Relaxed surfaces of Nb4Hf3Ba4O15 (P4/mmm)

Miller indices refer to the conventional cell with roughly a = 4.2 Å, c = 20.7 Å. A slab's termination, or an adsorbate's site, needn't be the most stable one. Unless it was free, the lattice is the bulk crystal's, which may come from another functional.

A (001) slab (4 Ba, 3 Hf, 4 Nb and 15 O atoms), relaxed in r2SCAN with the first 12 atoms held:
26
Lattice="4.183 0 0 0 4.183 0 0 0 34.5452" pbc="T T F"
O 2.092 0 12.124
O 0 2.092 12.124
O 0 0 14.138
Ba 2.092 2.092 14.151
Hf 0 0 16.215
O 2.092 0 16.219
O 0 2.092 16.219
O 0 0 18.305
Ba 2.092 2.092 18.308
Hf 0 0 20.392
O 2.092 0 20.392
O 0 2.092 20.392
O 2.092 0 7.933
O 0 2.092 7.933
Nb 0 0 8.031
Nb 2.092 0 9.987
Nb 0 2.092 9.987
O 2.092 2.092 10.041
Nb 0 0 12.043
Ba 2.092 2.092 22.45
O 0 0 22.474
Hf 0 0 24.609
O 2.092 0 24.582
O 0 2.092 24.582
Ba 2.092 2.092 26.516
O 0 0 26.639

A (001) slab (4 Ba, 3 Hf, 4 Nb and 15 O atoms), relaxed in r2SCAN with the first 11 atoms held:
26
Lattice="4.183 0 0 0 4.183 0 0 0 34.4735" pbc="T T F"
Nb 2.092 0 14.107
Nb 0 2.092 14.107
O 2.092 2.092 14.107
Nb 0 0 16.13
O 2.092 0 16.219
O 0 2.092 16.219
O 0 0 18.233
Ba 2.092 2.092 18.246
Hf 0 0 20.31
O 2.092 0 20.314
O 0 2.092 20.314
Hf 0 0 8.019
O 2.092 0 7.966
O 0 2.092 7.966
Ba 2.092 2.092 9.867
O 0 0 9.974
O 2.092 0 12.003
O 0 2.092 12.003
Nb 0 0 12.098
O 0 0 22.394
Ba 2.092 2.092 22.373
Hf 0 0 24.529
O 2.092 0 24.503
O 0 2.092 24.503
Ba 2.092 2.092 26.437
O 0 0 26.56

A (100) slab (12 Ba, 9 Hf, 12 Nb and 45 O atoms), relaxed in r2SCAN with the first 26 atoms held:
78
Lattice="4.183 0 0 0 20.7597 0 0 0 26.2575" pbc="T T F"
Nb 2.092 0 12.083
Nb 0 2.023 12.083
O 2.092 2.112 12.083
O 0 4.126 12.083
Hf 0 6.203 12.083
O 2.092 6.207 12.083
O 0 8.293 12.083
Hf 0 10.38 12.083
O 2.092 10.38 12.083
O 0 12.467 12.083
Hf 0 14.556 12.083
O 2.092 14.553 12.083
O 0 16.633 12.083
O 2.092 18.648 12.083
Nb 0 18.737 12.083
Nb 0 0 14.175
O 2.092 0 14.175
O 0 2.112 14.175
Ba 2.092 4.139 14.175
O 0 6.207 14.175
Ba 2.092 8.296 14.175
O 0 10.38 14.175
Ba 2.092 12.464 14.175
O 0 14.553 14.175
Ba 2.092 16.62 14.175
O 0 18.648 14.175
O 2.092 2.08 7.697
O 2.092 18.68 7.697
Nb 2.092 0 7.927
Nb 0 2.07 7.959
O 0 4.123 8.004
Hf 0 6.222 8.016
O 2.092 6.195 7.966
O 0 8.292 7.96
Hf 0 10.38 8.011
O 2.092 10.38 7.963
O 0 12.468 7.96
Hf 0 14.538 8.016
O 2.092 14.565 7.966
O 0 16.637 8.004
Nb 0 18.69 7.959
Nb 0 0 9.887
O 2.092 0 9.941
O 0 2.113 9.941
Ba 2.092 4.143 9.932
Ba 2.092 8.301 9.918
Ba 2.092 12.459 9.918
Ba 2.092 16.617 9.932
O 0 18.647 9.941
O 0 6.215 9.973
O 0 10.38 9.969
O 0 14.545 9.973
O 2.092 2.117 16.244
O 2.092 18.643 16.244
Nb 2.092 0 16.341
Nb 0 1.994 16.326
O 0 4.116 16.328
Hf 0 6.196 16.331
O 2.092 6.201 16.283
O 0 8.29 16.281
Hf 0 10.38 16.324
O 2.092 10.38 16.284
O 0 12.469 16.281
Hf 0 14.564 16.331
O 2.092 14.559 16.283
O 0 16.644 16.328
Nb 0 18.766 16.326
Ba 2.092 4.079 18.224
Ba 2.092 8.283 18.235
Ba 2.092 12.477 18.235
Ba 2.092 16.681 18.224
Nb 0 0 18.274
O 0 2.113 18.326
O 0 10.38 18.347
O 0 18.647 18.326
O 2.092 0 18.395
O 0 6.238 18.355
O 0 14.522 18.355

A (201) slab (20 Ba, 15 Hf, 20 Nb and 75 O atoms), relaxed in r2SCAN with the first 52 atoms held:
130
Lattice="4.183 0 0 0 41.7296 0 0 0 25.998" pbc="T T F"
O 0 5.547 11.018
Hf 0 26.408 11.018
O 2.092 26.411 11.018
Ba 2.092 7.625 11.227
O 0 28.487 11.227
O 0 9.699 11.436
Hf 0 30.563 11.436
O 2.092 30.563 11.436
Ba 2.092 11.772 11.645
O 0 32.64 11.646
O 0 13.851 11.855
Hf 0 34.719 11.855
O 2.092 34.715 11.855
Ba 2.092 15.908 12.062
O 0 36.785 12.063
O 0 17.925 12.265
O 2.092 38.79 12.265
Nb 0 38.878 12.274
Nb 0 20.026 12.477
O 2.092 20.026 12.477
Nb 2.092 40.891 12.477
Nb 0 1.174 12.68
O 2.092 1.263 12.689
O 0 22.127 12.689
O 0 3.267 12.891
Ba 2.092 24.145 12.892
Hf 0 5.333 13.099
O 2.092 5.337 13.099
O 0 26.202 13.099
O 0 7.413 13.308
Ba 2.092 28.28 13.308
Hf 0 9.489 13.517
O 2.092 9.489 13.517
O 0 30.354 13.517
O 0 11.565 13.727
Ba 2.092 32.427 13.726
Hf 0 13.644 13.936
O 2.092 13.641 13.936
O 0 34.506 13.936
O 0 15.711 14.144
Ba 2.092 36.563 14.143
O 2.092 17.715 14.346
O 0 38.58 14.346
Nb 0 17.804 14.355
Nb 2.092 19.817 14.558
Nb 0 40.681 14.558
O 2.092 40.681 14.558
O 0 1.053 14.77
Nb 0 21.829 14.761
O 2.092 21.918 14.77
Ba 2.092 3.07 14.973
O 0 23.922 14.971
O 0 37.442 7.928
O 2.092 39.428 7.95
Ba 2.092 16.711 8.015
O 0 18.337 8.124
Nb 0 39.223 8.205
O 2.092 20.416 8.28
O 2.092 1.797 8.391
Nb 0 20.465 8.407
Nb 2.092 41.443 8.383
Nb 0 1.67 8.588
O 0 22.508 8.561
O 0 3.748 8.816
Ba 2.092 24.642 8.866
O 2.092 5.81 9.046
O 0 26.522 8.963
Hf 0 5.758 9.065
O 0 7.859 9.237
Ba 2.092 28.75 9.304
O 0 30.709 9.382
Hf 0 9.869 9.478
O 2.092 9.933 9.475
O 0 11.969 9.661
O 0 16.052 9.739
Ba 2.092 32.781 9.726
Ba 2.092 36.613 9.747
O 2.092 14.106 9.758
O 0 34.826 9.796
Hf 0 13.974 9.871
O 2.092 18.11 10.218
Nb 0 18.275 10.157
O 0 39.091 10.157
Nb 2.092 20.247 10.333
Nb 0 41.198 10.371
O 2.092 41.163 10.377
O 0 1.565 10.589
Nb 0 22.249 10.551
O 2.092 22.326 10.631
Ba 2.092 3.473 10.732
O 0 24.307 10.788
O 0 5.184 15.185
Hf 0 26.041 15.244
O 2.092 25.959 15.174
Ba 2.092 7.134 15.436
O 0 28.061 15.378
O 0 9.316 15.601
O 2.092 30.103 15.587
Hf 0 30.216 15.649
O 0 32.24 15.706
Ba 2.092 11.309 15.792
O 2.092 34.308 15.934
O 0 13.444 16.077
Hf 0 34.33 16.13
O 0 36.519 16.137
Ba 2.092 15.847 16.268
Nb 0 38.423 16.331
O 0 17.467 16.372
Nb 0 19.62 16.513
O 2.092 19.552 16.617
O 2.092 38.47 16.622
Nb 2.092 40.536 16.562
Nb 0 0.774 16.737
O 0 21.633 16.764
O 0 2.903 16.908
Ba 2.092 23.852 16.928
O 2.092 0.849 16.983
Hf 0 4.879 17.13
O 2.092 4.973 17.182
O 0 25.656 17.232
O 0 7.023 17.4
Ba 2.092 28.07 17.375
Hf 0 8.992 17.541
O 2.092 9.119 17.578
O 0 29.804 17.635
O 0 11.139 17.864
Ba 2.092 32.248 17.874
Hf 0 13.035 17.979
O 0 33.707 17.983
O 2.092 13.367 18.076
